Relaxed point defects in Na2PtH2F8 (C2/m)

Each is one defect in a periodic cell, named by the atoms that it adds and removes. Nearby atoms may have rearranged, and its site needn't be the most stable one. Unless it was free, the lattice is the bulk crystal's, which may come from another functional.

One F vacancy (F47H12Na12Pt6, charge +1), loosely relaxed in r2SCAN:
77
Lattice="2.2219 -8.1113 -4.9743 0.7626 4.0557 -9.9354 9.5843 0 -5.0008" pbc="T T T"
Pt 11.505 -4.066 -17.371
H 8.255 -4.066 -16.37
F 9.87 -4.054 -16.344
F 8.496 -1.37 -16.304
F 11.112 -0.042 -16.171
F 12.15 -5.436 -16.137
F 7.351 -4.062 -16.049
Na 6.679 -2.03 -15.065
Na 10.371 1.782 -14.979
Na 10.337 -1.863 -14.932
F 8.451 -5.433 -13.689
F 8.446 -2.678 -13.694
F 9.618 -0.029 -13.733
F 10.734 -4.046 -13.604
F 4.913 -1.493 -13.626
F 7.154 -0.054 -13.646
F 8.668 2.671 -13.635
H 8.679 -0.032 -13.515
F 3.695 -4.081 -13.325
H 4.524 -4.07 -12.545
Pt 9.136 -4.051 -12.496
Pt 5.584 -0.065 -12.475
F 5.244 -4.057 -11.637
H 6.328 -4.058 -11.649
F 7.488 -4.055 -11.368
H 2.457 -0.058 -11.419
H 9.808 0.036 -11.382
F 9.834 -5.418 -11.287
F 9.825 -2.676 -11.291
F 6.266 -1.434 -11.259
F 4.01 -0.053 -11.305
F 6.267 1.357 -11.319
F 2.584 2.655 -11.189
F 2.581 -2.692 -11.149
F 8.876 0.022 -11.144
Na 4.463 2.009 -10.072
Na 8.162 -6.301 -9.89
Na 4.431 -6.048 -9.853
Na 4.443 -2.056 -9.878
Na 8.136 -1.803 -9.912
Na 8.104 1.845 -9.933
F 3.702 -4.047 -8.839
F 10.138 -6.752 -8.683
F 6.331 -5.406 -8.737
F 8.586 -4.028 -8.719
F 6.315 -2.653 -8.721
F 7.383 0.026 -8.711
H 2.783 -4.049 -8.567
H 10.12 -4.024 -8.606
F 10.005 -1.399 -8.62
F 2.643 -1.322 -8.632
F 4.914 0.03 -8.612
F 2.698 1.481 -8.616
H 6.451 0.027 -8.472
Pt 7.022 -4.031 -7.537
Pt 3.344 0.057 -7.436
H 3.918 -3.99 -6.446
F 5.454 -4.044 -6.359
F 7.714 -2.658 -6.332
F 4.01 -1.348 -6.258
H 7.62 -0.022 -6.334
F 1.766 0.065 -6.276
F 4.028 -6.737 -6.222
F 2.976 -4.003 -6.245
F 9.16 -0.014 -6.212
F 4.038 1.435 -6.24
F 6.679 -0.01 -6.128
Na 2.214 -5.837 -5.057
Na 2.2 -2.168 -5.002
Na 5.928 -1.871 -4.975
F 1.475 -4.036 -3.823
F 4.128 -2.751 -3.748
F 5.137 -0.038 -3.73
F 2.668 -0.005 -3.629
H 4.188 -0.04 -3.559
F 0.401 1.382 -3.595
Pt 1.112 -0.015 -2.431

One F vacancy (F47H12Na12Pt6, charge -1), loosely relaxed in r2SCAN:
77
Lattice="2.2219 -8.1113 -4.9743 0.7626 4.0557 -9.9354 9.5843 0 -5.0008" pbc="T T T"
Pt 11.743 -4.08 -17.559
F 12.277 -5.489 -16.264
F 8.407 -1.391 -16.211
F 11.113 -0.162 -16.189
F 7.252 -4.076 -16.055
H 8.379 -4.077 -16.008
F 9.495 -4.071 -15.878
Na 10.338 -2.118 -15.095
Na 10.427 1.669 -15.009
Na 6.569 -2.286 -14.934
F 4.935 -4.064 -13.857
F 9.645 -0.188 -13.806
F 8.843 2.637 -13.832
F 4.909 -1.307 -13.694
H 8.722 -0.123 -13.551
F 7.162 0.092 -13.577
F 8.44 -5.428 -13.528
F 10.798 -4.032 -13.545
F 8.409 -2.66 -13.548
H 4.078 -4.072 -13.338
Pt 9.21 -4.028 -12.401
Pt 5.565 0.037 -12.442
H 2.47 -0.175 -11.4
H 9.842 0.077 -11.401
H 6.152 -4.071 -11.302
F 6.245 -1.373 -11.269
F 3.98 -0.001 -11.292
F 2.503 2.618 -11.319
F 9.947 -5.402 -11.243
F 7.644 -4.022 -11.228
F 2.68 -2.686 -11.243
F 9.922 -2.626 -11.247
F 8.901 0.074 -11.2
F 6.212 1.38 -11.19
F 5.215 -4.072 -11.087
Na 8.133 2.081 -10.109
Na 4.461 -5.941 -9.965
Na 4.456 -2.219 -9.962
Na 8.131 -1.767 -10.001
Na 8.249 -6.286 -9.857
Na 4.337 2.263 -9.936
F 10.28 -6.733 -8.848
F 7.422 0.109 -8.805
F 6.336 -5.458 -8.679
F 3.71 -4.078 -8.726
F 6.405 -2.666 -8.717
F 9.982 -1.385 -8.697
F 2.666 1.298 -8.67
F 8.627 -4.151 -8.632
H 10.168 -4.04 -8.575
F 2.717 -1.447 -8.619
F 4.955 -0.017 -8.624
H 6.491 0.107 -8.563
H 2.777 -4.058 -8.498
Pt 7.028 -4.064 -7.498
Pt 3.392 -0.044 -7.445
F 4.003 -6.655 -6.376
H 3.945 -3.934 -6.408
H 7.64 0.026 -6.358
F 5.452 -3.994 -6.34
F 7.748 -2.683 -6.327
F 1.806 -0.069 -6.293
F 9.134 0.058 -6.325
F 4.06 1.376 -6.275
F 3.008 -3.936 -6.175
F 4.121 -1.379 -6.232
F 6.689 0.009 -6.18
Na 2.289 -5.811 -5.056
Na 2.261 -2.095 -4.963
Na 6.058 -1.83 -4.886
F 1.515 -3.976 -3.811
F 4.142 -2.607 -3.675
F 2.685 -0.021 -3.666
F 5.232 0.004 -3.704
F 0.433 1.414 -3.709
H 4.349 -0.01 -3.338
Pt 1.096 0.014 -2.53

One Na vacancy (F48H12Na11Pt6, charge -1), loosely relaxed in r2SCAN:
77
Lattice="2.2219 -8.1113 -4.9743 0.7626 4.0557 -9.9354 9.5843 0 -5.0008" pbc="T T T"
Pt 11.438 -4.081 -17.4
H 8.349 -4.048 -16.327
F 12.149 -5.488 -16.226
F 9.869 -4.042 -16.214
F 8.46 -1.4 -16.236
F 7.405 -4.043 -16.129
F 11.11 0.006 -16.076
Na 6.594 -2.174 -14.956
Na 10.341 -1.87 -14.944
Na 10.353 1.933 -14.944
F 5.853 -4.043 -13.759
F 9.625 0.021 -13.75
F 8.504 -5.412 -13.671
F 8.527 -2.617 -13.68
F 3.416 -4.199 -13.559
H 4.906 -4.023 -13.553
F 10.781 -4.048 -13.627
F 4.958 -1.367 -13.584
F 7.171 0.06 -13.577
F 8.502 2.64 -13.598
H 8.688 0.029 -13.519
Pt 9.196 -4.028 -12.476
Pt 5.594 0.025 -12.41
H 6.102 -4.041 -11.392
H 2.435 0.004 -11.389
H 9.803 0.011 -11.378
F 9.838 -5.42 -11.313
F 7.613 -3.997 -11.318
F 9.889 -2.644 -11.288
F 4.012 -0.011 -11.255
F 2.61 2.633 -11.297
F 2.552 -2.702 -11.203
F 6.276 -1.362 -11.209
F 8.867 0.007 -11.155
F 6.247 1.434 -11.202
F 5.17 -4.052 -11.142
Na 4.442 -5.936 -9.954
Na 4.437 -2.181 -9.979
Na 4.427 2.212 -9.966
Na 8.211 -6.232 -9.94
Na 8.14 -1.878 -9.944
Na 8.127 1.889 -9.937
F 3.684 -4.067 -8.802
F 7.392 0.007 -8.772
F 6.328 -5.444 -8.687
F 8.577 -4.061 -8.656
F 6.315 -2.669 -8.662
F 10.005 -1.419 -8.712
F 2.667 1.377 -8.663
F 9.919 -6.748 -8.57
F 2.661 -1.398 -8.641
F 4.927 -0.013 -8.609
H 2.772 -4.064 -8.498
H 10.179 -4.111 -8.527
H 6.462 0.006 -8.526
Pt 7.017 -4.065 -7.486
Pt 3.344 -0.001 -7.458
F 4.114 -6.753 -6.388
H 3.846 -4.113 -6.421
F 9.156 -0.145 -6.364
H 7.665 0.029 -6.368
F 5.446 -4.075 -6.309
F 2.91 -3.995 -6.295
F 7.691 -2.69 -6.277
F 4.025 -1.376 -6.252
F 1.757 0.012 -6.31
F 4.033 1.394 -6.275
F 6.718 0.011 -6.162
Na 2.219 -2.322 -4.965
Na 5.908 -1.863 -4.992
F 5.156 0.006 -3.817
F 1.534 -4.022 -3.655
F 4.142 -2.651 -3.67
F 2.699 0.017 -3.716
F 0.429 1.355 -3.714
H 4.213 0.006 -3.614
Pt 1.13 -0.023 -2.526

One H vacancy (F48H11Na12Pt6, charge -1), loosely relaxed in r2SCAN:
77
Lattice="2.2219 -8.1113 -4.9743 0.7626 4.0557 -9.9354 9.5843 0 -5.0008" pbc="T T T"
Pt 11.334 -4.041 -17.422
F 12.04 -5.454 -16.272
H 8.329 -4.044 -16.272
F 9.795 -4.043 -16.179
F 7.372 -4.039 -16.106
F 8.418 -1.365 -16.134
F 11.083 0.082 -16.081
Na 10.341 -1.815 -14.922
Na 10.379 2.008 -14.85
Na 6.651 -2.33 -14.727
F 10.914 -4.092 -13.654
F 9.603 0.078 -13.73
F 8.669 -5.48 -13.572
F 3.254 -4.036 -13.635
F 8.675 -2.664 -13.581
F 4.895 -1.309 -13.62
F 8.423 2.663 -13.615
F 7.136 0.088 -13.55
H 8.667 0.093 -13.499
F 6.102 -4.053 -13.439
H 5.581 -4.057 -12.402
Pt 9.371 -4.072 -12.416
Pt 5.553 0.055 -12.393
F 5.035 -4.057 -11.408
H 9.816 -0.06 -11.381
F 10.058 -2.66 -11.254
F 2.448 -2.635 -11.262
F 3.967 -0.011 -11.251
H 2.436 0.07 -11.303
F 10.053 -5.477 -11.242
F 7.862 -4.058 -11.208
F 6.256 -1.337 -11.232
F 6.203 1.426 -11.161
F 2.58 2.688 -11.224
F 8.88 -0.061 -11.15
Na 4.485 -5.786 -10.12
Na 4.474 -2.331 -10.116
Na 8.087 -6.133 -10.036
Na 8.119 -1.997 -10.027
Na 8.147 1.826 -9.943
Na 4.435 2.343 -9.752
F 7.405 -0.082 -8.788
F 3.753 -4.068 -8.749
F 6.335 -2.684 -8.658
F 2.668 -1.437 -8.682
F 10.042 -1.391 -8.689
F 2.668 1.327 -8.668
F 9.875 -6.686 -8.646
F 6.317 -5.441 -8.62
H 2.798 -4.072 -8.57
F 8.596 -4.07 -8.573
F 4.935 -0.053 -8.623
H 6.467 -0.088 -8.568
H 10.13 -4.102 -8.503
Pt 3.348 -0.055 -7.483
Pt 7.001 -4.05 -7.432
H 3.898 -4.096 -6.367
H 7.59 0.036 -6.435
F 9.133 0.01 -6.362
F 4.045 -6.719 -6.283
F 5.423 -4.003 -6.281
F 7.692 -2.65 -6.255
F 4.014 -1.445 -6.275
F 1.763 -0.035 -6.325
F 4.027 1.318 -6.278
F 6.656 0.037 -6.201
F 2.967 -4.103 -6.121
Na 5.878 -1.848 -5.001
Na 2.267 -6.027 -4.876
Na 2.253 -2.222 -4.929
F 5.173 0.048 -3.825
F 1.482 -4.099 -3.731
F 2.721 -0.021 -3.658
F 0.479 1.378 -3.725
F 4.097 -2.603 -3.636
H 4.245 0.046 -3.569
Pt 1.146 0.005 -2.502

One interstitial F atom (F49H12Na12Pt6, charge -1), loosely relaxed in r2SCAN:
79
Lattice="2.2219 -8.1113 -4.9743 0.7626 4.0557 -9.9354 9.5843 0 -5.0008" pbc="T T T"
F 10.564 -2.46 -18.013
Pt 11.419 -4.047 -17.254
H 8.384 -4.141 -16.264
F 8.467 -1.456 -16.329
F 11.109 0.117 -16.173
F 9.867 -4.24 -16.084
F 7.43 -4.098 -16.124
Na 10.32 -1.742 -15.05
Na 6.631 -2.261 -15.031
Na 10.243 1.945 -14.93
F 8.57 -2.626 -13.821
F 9.59 0.045 -13.791
F 8.519 -5.4 -13.657
F 5.853 -4.094 -13.748
F 4.909 -1.401 -13.742
F 7.137 0.041 -13.687
F 10.84 -4.109 -13.643
H 8.655 0.048 -13.56
H 4.934 -4.031 -13.466
F 8.485 2.697 -13.49
F 3.384 -3.869 -13.449
Pt 9.224 -3.958 -12.545
Pt 5.556 -0.006 -12.538
F 2.918 2.478 -11.571
H 6.128 -3.94 -11.385
F 7.654 -3.828 -11.386
F 9.968 -2.55 -11.428
F 3.971 -0.099 -11.391
H 9.839 0.046 -11.357
H 2.457 0.109 -11.42
F 9.868 -5.266 -11.275
F 6.261 -1.372 -11.34
F 6.209 1.38 -11.329
F 10.006 2.566 -11.33
F 8.879 0.017 -11.226
F 5.198 -3.969 -11.14
F 2.556 -2.74 -10.998
F 10.223 -7.517 -10.28
Na 8.26 -6.304 -10.002
Na 4.485 -5.904 -9.991
Na 8.189 -1.828 -9.987
Na 4.481 -2.068 -9.901
Na 8.118 1.786 -9.927
Na 4.469 2.11 -9.929
F 10.395 -1.388 -9.08
F 6.499 -5.35 -8.903
F 7.447 -0.056 -8.85
F 3.72 -4.043 -8.783
F 4.715 0.011 -8.777
F 6.337 -2.645 -8.652
F 2.541 1.46 -8.668
H 10.162 -4.054 -8.589
H 2.773 -4.043 -8.6
F 8.65 -3.835 -8.616
F 2.497 -1.36 -8.634
H 6.965 -0.164 -7.967
Pt 7.035 -4.082 -7.532
Pt 3.247 0.05 -7.516
F 9.292 -0.832 -6.816
F 6.492 -0.253 -6.726
H 3.923 -4.309 -6.532
F 5.414 -4.309 -6.454
F 3.952 -1.378 -6.373
F 4.037 1.441 -6.386
F 2.991 -4.288 -6.281
F 3.908 -7.009 -6.179
F 1.751 0.101 -6.236
F 7.582 -2.822 -6.146
H 7.422 0.154 -6.044
Na 2.322 -2.43 -5.233
Na 5.871 -1.796 -5.093
Na 2.202 -6.032 -4.959
F 1.5 -4.13 -3.856
F 5.229 0 -3.88
F 4.109 -2.696 -3.826
H 4.286 0.131 -3.657
F 0.444 1.297 -3.659
F 2.908 0.464 -3.61
Pt 1.293 -0.163 -2.65

One interstitial Na atom (F48H12Na13Pt6, charge +1), loosely relaxed in r2SCAN:
79
Lattice="2.2219 -8.1113 -4.9743 0.7626 4.0557 -9.9354 9.5843 0 -5.0008" pbc="T T T"
Pt 11.518 -3.998 -17.459
F 12.213 -5.473 -16.388
F 9.908 -4.187 -16.366
H 8.349 -4.077 -16.426
F 8.465 -1.372 -16.22
F 11.121 -0.042 -16.205
F 7.451 -4.066 -16.093
Na 10.447 1.816 -15.091
Na 6.73 -2.223 -14.957
Na 10.335 -1.81 -14.934
F 8.65 2.897 -13.918
F 9.609 0.077 -13.776
F 6.008 -4.06 -13.693
F 8.603 -2.723 -13.694
F 5.001 -1.398 -13.709
F 10.85 -4.096 -13.639
H 8.672 0.091 -13.553
F 7.15 0.198 -13.587
F 8.694 -5.584 -13.517
H 5.078 -3.998 -13.455
F 3.545 -3.808 -13.545
Pt 9.3 -4.039 -12.454
Pt 5.557 -0.019 -12.457
H 6.163 -4.054 -11.383
F 9.958 -2.577 -11.361
H 2.478 -0.086 -11.421
H 9.836 -0.008 -11.435
F 2.812 2.597 -11.36
F 7.729 -4.019 -11.279
F 6.312 -1.422 -11.332
F 3.974 -0.247 -11.336
F 9.985 -5.362 -11.163
F 8.906 -0.007 -11.185
F 6.139 1.368 -11.211
F 5.233 -4.075 -11.145
F 2.534 -2.751 -11.114
Na 8.11 1.923 -10.288
Na 4.467 -5.957 -9.988
Na 4.456 -2.228 -9.972
Na 8.166 -1.963 -10.033
Na 4.491 2.217 -9.887
Na 8.066 -6.177 -9.822
F 7.237 -0.126 -9.053
H 6.272 -0.175 -8.904
F 3.729 -4.112 -8.777
F 6.316 -2.67 -8.677
F 2.602 -1.381 -8.674
F 10.074 -1.411 -8.679
F 4.867 -0.031 -8.741
F 2.655 1.414 -8.688
F 10.044 -6.607 -8.62
F 6.301 -5.452 -8.642
H 2.792 -4.083 -8.556
F 8.578 -4.058 -8.642
H 10.147 -4.051 -8.555
Pt 7.003 -4.048 -7.481
Pt 3.327 0.008 -7.513
Na 7.89 0.972 -7.382
H 3.891 -4.097 -6.451
F 4.129 -6.762 -6.281
F 5.426 -4.046 -6.314
F 7.679 -2.648 -6.3
F 3.996 -1.402 -6.342
F 1.782 0.057 -6.327
F 4.092 1.381 -6.347
F 2.959 -4.092 -6.209
F 9.35 -0.171 -6.237
F 6.752 -0.014 -5.784
Na 5.704 -2.076 -5.064
H 7.315 -0.38 -5.061
Na 2.224 -2.196 -5.025
Na 2.361 -5.882 -4.876
F 1.486 -4.033 -3.817
F 5.163 -0.081 -3.751
F 2.72 0.084 -3.771
F 4.021 -2.697 -3.668
H 4.207 -0.042 -3.605
F 0.295 1.331 -3.531
Pt 1.245 -0.052 -2.492

One interstitial H atom (F48H13Na12Pt6, charge +1), loosely relaxed in r2SCAN:
79
Lattice="2.2219 -8.1113 -4.9743 0.7626 4.0557 -9.9354 9.5843 0 -5.0008" pbc="T T T"
Pt 11.465 -4.065 -17.469
H 8.352 -4.001 -16.385
F 12.16 -5.457 -16.283
F 9.886 -4.061 -16.316
F 7.426 -3.985 -16.124
F 8.448 -1.173 -16.123
F 11.082 0.06 -16.116
Na 6.673 -2.164 -14.92
Na 10.379 -1.835 -14.929
Na 10.503 1.921 -14.81
F 5.952 -4.022 -13.75
F 8.598 -5.536 -13.655
F 10.851 -4.133 -13.676
F 8.605 -2.723 -13.703
F 9.586 0.036 -13.743
F 8.586 2.644 -13.686
F 3.481 -4.079 -13.603
F 4.866 -1.374 -13.633
F 7.105 0.047 -13.605
H 5.02 -4.027 -13.51
H 8.645 0.034 -13.535
Pt 9.281 -4.111 -12.506
Pt 5.543 -0.006 -12.412
H 6.13 -4.151 -11.452
F 7.695 -4.077 -11.352
F 9.977 -2.696 -11.354
H 9.776 0.019 -11.427
F 9.946 -5.489 -11.293
F 2.535 -2.662 -11.281
F 6.253 -1.413 -11.266
H 2.433 0.037 -11.343
F 5.198 -4.173 -11.217
F 3.983 -0.061 -11.232
F 6.24 1.351 -11.198
F 2.581 2.691 -11.24
F 8.866 0.001 -11.127
Na 8.153 -2.007 -10.215
Na 4.393 -2.288 -10.102
Na 8.15 1.983 -10.054
Na 4.416 -5.989 -9.965
Na 4.485 2.27 -9.999
Na 8.12 -6.211 -9.914
F 6.275 -2.879 -8.962
F 3.726 -4.106 -8.785
F 10.039 -6.725 -8.719
F 8.539 -4.236 -8.733
F 2.747 -1.39 -8.665
F 2.809 1.367 -8.672
H 2.788 -4.12 -8.56
H 10.113 -4.131 -8.58
F 9.929 -1.408 -8.644
F 5.092 -0.078 -8.561
F 6.261 -5.609 -8.441
F 7.301 -0.637 -8.292
H 6.229 -0.356 -8.319
Pt 6.972 -4.059 -7.576
H 7.517 -1.453 -7.545
Pt 3.42 -0.022 -7.452
F 7.699 -2.346 -6.779
H 3.893 -3.97 -6.438
F 5.452 -3.833 -6.377
F 1.802 0.031 -6.382
F 4.025 -6.708 -6.323
F 9.126 0.01 -6.262
F 2.969 -4.025 -6.184
F 4.04 -1.405 -6.221
F 4.074 1.354 -6.229
H 7.624 0.151 -6.11
F 6.678 0.035 -5.955
Na 2.257 -5.899 -5.002
Na 2.196 -2.202 -4.949
Na 5.834 -1.86 -4.82
F 1.461 -4.069 -3.789
F 5.101 0.013 -3.755
F 2.614 -0.018 -3.701
F 0.337 1.355 -3.684
F 4.051 -2.659 -3.621
H 4.161 0.015 -3.549
Pt 1.077 -0.002 -2.488

One interstitial H atom (F48H13Na12Pt6, charge -1), loosely relaxed in r2SCAN:
79
Lattice="2.2219 -8.1113 -4.9743 0.7626 4.0557 -9.9354 9.5843 0 -5.0008" pbc="T T T"
Pt 11.456 -4.03 -17.422
H 8.316 -3.977 -16.346
F 9.87 -3.971 -16.269
F 12.115 -5.412 -16.207
F 11.051 0.017 -16.16
F 7.381 -4.012 -16.13
F 8.378 -1.361 -16.108
Na 10.303 -1.841 -14.963
Na 10.285 1.872 -14.962
Na 6.585 -2.049 -14.937
F 5.902 -4.027 -13.773
F 8.518 -5.439 -13.683
F 10.798 -4.054 -13.651
F 8.516 -2.636 -13.669
F 9.611 0.017 -13.695
F 3.445 -4.09 -13.588
F 8.528 2.686 -13.61
H 4.971 -4.035 -13.526
F 4.871 -1.412 -13.506
F 7.156 0.01 -13.49
H 8.67 0.008 -13.475
Pt 9.212 -4.038 -12.512
Pt 5.553 0.02 -12.363
F 9.923 -5.484 -11.397
H 6.098 -4.029 -11.407
F 7.608 -4.027 -11.375
F 9.924 -2.609 -11.382
H 2.388 0.019 -11.435
H 9.794 0.016 -11.351
F 5.16 -4.033 -11.179
F 2.569 -2.631 -11.246
F 6.239 -1.376 -11.184
F 3.968 0.033 -11.214
F 6.245 1.424 -11.192
F 2.539 2.648 -11.247
F 8.863 0.011 -11.105
Na 8.145 -6.161 -9.956
Na 8.133 -1.936 -9.954
Na 4.418 2.215 -9.973
Na 4.47 -5.885 -9.903
Na 4.455 -2.176 -9.912
Na 8.13 1.894 -9.926
F 9.133 -4.08 -9.236
H 10.361 -4.054 -8.832
F 3.721 -4.035 -8.764
F 7.384 -0.002 -8.75
F 10.047 -6.708 -8.706
F 6.339 -5.425 -8.675
F 6.32 -2.628 -8.661
F 10.032 -1.391 -8.715
F 2.63 -1.348 -8.653
F 2.636 1.423 -8.67
F 4.899 0.023 -8.613
H 6.448 -0.02 -8.529
H 2.862 -4.036 -8.339
H 8.286 -4.034 -8.264
Pt 3.311 0.044 -7.463
Pt 6.937 -4.029 -7.403
H 7.541 -0.023 -6.397
F 2.841 -4.039 -6.286
F 3.982 -1.331 -6.257
F 9.1 -0.052 -6.342
F 1.736 0.066 -6.297
F 4.005 1.432 -6.281
F 3.969 -6.753 -6.25
H 3.91 -4.037 -6.162
F 7.601 -2.641 -6.163
F 6.612 0.019 -6.156
F 5.072 -4.037 -5.903
Na 2.233 -5.844 -5.024
Na 2.238 -2.234 -5.022
Na 5.824 -1.946 -4.989
F 5.162 0.022 -3.813
F 1.772 -4.038 -3.682
F 0.423 1.385 -3.677
F 4.112 -2.607 -3.577
F 2.684 0.026 -3.648
H 4.232 0.036 -3.57
Pt 1.102 -0.013 -2.497

One interstitial Pt atom (F48H12Na12Pt7, charge +2), loosely relaxed in r2SCAN:
79
Lattice="2.2219 -8.1113 -4.9743 0.7626 4.0557 -9.9354 9.5843 0 -5.0008" pbc="T T T"
Pt 11.45 -4.027 -17.419
H 8.324 -4.052 -16.339
F 12.208 -5.381 -16.24
F 9.876 -4.054 -16.25
F 8.466 -1.543 -16.179
F 11.026 0.039 -16.219
F 7.393 -4.057 -16.09
Na 10.401 -1.886 -14.907
Na 6.617 -2.304 -14.816
Na 10.38 1.905 -14.839
F 10.878 -4.191 -13.657
F 9.609 -0.014 -13.731
F 8.573 -5.576 -13.626
F 5.908 -4.09 -13.625
F 3.439 -4.021 -13.586
F 8.615 -2.777 -13.618
H 8.668 0.114 -13.608
F 8.556 2.658 -13.599
F 4.775 -1.425 -13.524
H 4.962 -4.071 -13.43
F 7.124 -0.253 -13.413
Pt 9.326 -4.207 -12.465
Pt 5.461 0.003 -12.387
Na 8.09 -1.694 -11.719
H 9.941 0.209 -11.368
F 9.983 -5.601 -11.29
H 6.187 -4.181 -11.338
F 7.763 -4.121 -11.285
F 10.038 -2.769 -11.34
F 2.529 -2.605 -11.265
H 2.409 0.078 -11.313
F 3.872 0.187 -11.265
F 2.494 2.656 -11.288
F 6.213 1.399 -11.248
F 6.049 -1.339 -11.09
F 9.007 0.192 -11.125
F 5.278 -4.108 -11.04
Na 8.136 2.02 -10.058
Na 8.131 -6.314 -10
Na 4.33 -2.307 -10.006
Na 4.407 2.235 -9.981
Na 4.468 -5.952 -9.931
F 9.92 -1.242 -8.845
F 7.297 0.058 -8.774
F 9.946 -6.705 -8.661
F 3.766 -4.099 -8.689
Pt 8.012 -1.822 -8.657
F 2.717 -1.376 -8.68
F 5.016 0.02 -8.689
F 2.609 -6.635 -8.583
F 6.386 -5.466 -8.637
H 6.211 0.098 -8.613
F 2.698 1.375 -8.647
H 2.822 -4.156 -8.496
F 8.526 -3.775 -8.428
F 6.196 -2.641 -8.383
H 10.336 -4.086 -8.266
Pt 3.42 -0.008 -7.477
Pt 6.914 -4.185 -7.274
H 3.826 -4.264 -6.389
F 4.116 -1.419 -6.321
F 1.858 -0.042 -6.332
H 7.588 0.038 -6.319
F 9.09 -0.003 -6.289
F 4.072 1.375 -6.274
F 4.008 -6.796 -6.204
F 5.365 -4.464 -6.172
F 2.898 -4.174 -6.178
F 6.635 -0.058 -6.2
F 7.496 -2.898 -5.928
Na 2.325 -2.243 -5.107
Na 2.196 -5.984 -4.897
Na 5.868 -1.742 -4.84
F 1.538 -4.016 -3.788
F 4.136 -2.701 -3.737
F 5.11 0.051 -3.731
F 2.626 0.06 -3.649
H 4.176 0.061 -3.507
Pt 1.063 0.043 -2.481

One interstitial Pt atom (F48H12Na12Pt7, charge +1, atomic moments summing to 1 μB), loosely relaxed in r2SCAN:
79
Lattice="2.2219 -8.1113 -4.9743 0.7626 4.0557 -9.9354 9.5843 0 -5.0008" pbc="T T T"
Pt 11.464 -4.045 -17.418
H 8.32 -4.027 -16.321
F 12.214 -5.397 -16.228
F 9.897 -4.059 -16.237
F 10.984 0.023 -16.17
F 7.389 -4.068 -16.084
F 8.401 -1.558 -16.046
Na 10.37 -1.885 -14.956
Na 6.577 -2.209 -14.856
Na 10.325 1.862 -14.9
F 5.902 -4.06 -13.673
F 9.612 -0.035 -13.702
F 8.564 -5.592 -13.613
F 10.881 -4.218 -13.615
F 3.439 -4.048 -13.603
F 8.61 -2.793 -13.627
H 8.665 0.088 -13.625
F 8.553 2.637 -13.583
H 4.957 -4.062 -13.473
F 4.742 -1.426 -13.463
F 7.134 -0.276 -13.345
Pt 9.31 -4.208 -12.464
Pt 5.451 0.011 -12.351
Na 8.077 -1.698 -11.727
H 6.159 -4.171 -11.359
F 10.026 -2.763 -11.351
H 2.335 0.064 -11.399
H 9.926 0.216 -11.354
F 9.951 -5.592 -11.259
F 7.708 -4.106 -11.334
F 2.554 -2.62 -11.27
F 3.853 0.215 -11.263
F 2.501 2.655 -11.28
F 6.225 1.399 -11.216
F 5.24 -4.109 -11.087
F 6.039 -1.342 -11.067
F 8.992 0.197 -11.109
Na 4.341 -2.308 -9.972
Na 8.147 2.025 -10.023
Na 4.398 2.222 -9.977
Na 8.11 -6.279 -9.926
Na 4.506 -5.943 -9.897
F 9.995 -1.241 -8.876
F 8.778 -3.74 -8.798
F 9.971 -6.734 -8.674
F 3.797 -4.096 -8.708
H 10.212 -3.914 -8.695
Pt 8.097 -1.883 -8.744
F 2.693 -1.374 -8.674
F 4.992 0.013 -8.672
F 7.299 0.002 -8.693
F 2.625 -6.645 -8.593
F 6.378 -5.525 -8.619
H 6.252 0.038 -8.564
F 2.677 1.39 -8.647
F 6.292 -2.692 -8.509
H 2.909 -4.164 -8.354
Pt 3.395 0.001 -7.48
Pt 6.905 -4.215 -7.248
F 4.1 -1.403 -6.326
F 1.838 -0.025 -6.321
H 7.563 0.027 -6.302
F 9.085 -0.034 -6.322
F 4.071 1.383 -6.284
F 3.98 -6.799 -6.184
F 2.907 -4.185 -6.243
H 3.913 -4.228 -6.18
F 6.616 -0.042 -6.147
F 5.197 -4.257 -5.891
F 7.538 -2.874 -5.94
Na 2.35 -2.287 -5.141
Na 2.193 -5.915 -4.897
Na 5.853 -1.853 -4.902
F 1.593 -3.965 -3.779
F 4.123 -2.673 -3.677
F 5.145 -0.013 -3.74
F 2.66 0.085 -3.628
H 4.217 0.033 -3.498
Pt 1.082 0.037 -2.486
